Relaxed crystal structures

AgCrF4 (P21/c), relaxed in HSE06:
{"group": "P2_1/c", "cell": {"a": 6.178, "b": 5.022, "c": 5.421, "beta": 101.75}, "sites": [["Ag", "2a", 0, 0, 0], ["Cr", "2d", 0.5, 0, 0.5], ["F", "4e", 0.2067, 0.1193, 0.4086], ["F", "4e", 0.4171, 0.7863, 0.7619]]}

AgMnF4 (P21/c), relaxed in HSE06:
{"group": "P2_1/c", "cell": {"a": 6.021, "b": 5.134, "c": 5.779, "beta": 104.44}, "sites": [["Ag", "2a", 0, 0, 0], ["Mn", "2d", 0.5, 0, 0.5], ["F", "4e", 0.209, 0.1317, 0.4048], ["F", "4e", 0.3975, 0.7521, 0.684]]}

NiSnF4 (P-1), relaxed in HSE06:
{"group": "P-1", "cell": {"a": 5.045, "b": 5.492, "c": 6.697, "alpha": 73.56, "beta": 71.49, "gamma": 90.05}, "sites": [["Ni", "1a", 0, 0, 0], ["Ni", "1e", 0.5, 0.5, 0], ["Sn", "2i", 0.2205, 0.7298, 0.5861], ["F", "2i", 0.0149, 0.9697, 0.3052], ["F", "2i", 0.1903, 0.445, 0.2938], ["F", "2i", 0.2419, 0.3382, 0.8847], ["F", "2i", 0.3322, 0.816, 0.8825]]}

NiSnF4 (C2/c), relaxed in HSE06:
{"group": "C2/c", "cell": {"a": 12.269, "b": 5.001, "c": 5.517, "beta": 106.37}, "sites": [["Ni", "4c", 0.25, 0.25, 0], ["Sn", "4e", 0, 0.2438, 0.25], ["F", "8f", 0.1895, 0.0334, 0.685], ["F", "8f", 0.0936, 0.4227, 0.9584]]}

SrCuF4 (I4/mcm), relaxed in HSE06:
{"group": "I4/mcm", "cell": {"a": 5.682, "c": 10.675}, "sites": [["Sr", "4a", 0, 0, 0.25], ["Cu", "4d", 0, 0.5, 0], ["F", "16l", 0.1696, 0.6696, 0.1237]]}

SrPdF4 (I4/mcm), relaxed in HSE06:
{"group": "I4/mcm", "cell": {"a": 5.851, "c": 10.74}, "sites": [["Sr", "4a", 0, 0, 0.25], ["Pd", "4d", 0, 0.5, 0], ["F", "16l", 0.1684, 0.6684, 0.131]]}

BaPdF4 (I4/mcm), relaxed in HSE06:
{"group": "I4/mcm", "cell": {"a": 6.187, "c": 10.977}, "sites": [["Ba", "4a", 0, 0, 0.25], ["Pd", "4d", 0, 0.5, 0], ["F", "16l", 0.16, 0.66, 0.127]]}

CaCuF4 (I4/mcm), relaxed in HSE06:
{"group": "I4/mcm", "cell": {"a": 5.422, "c": 10.371}, "sites": [["Ca", "4a", 0, 0, 0.25], ["Cu", "4d", 0, 0.5, 0], ["F", "16l", 0.178, 0.678, 0.1275]]}
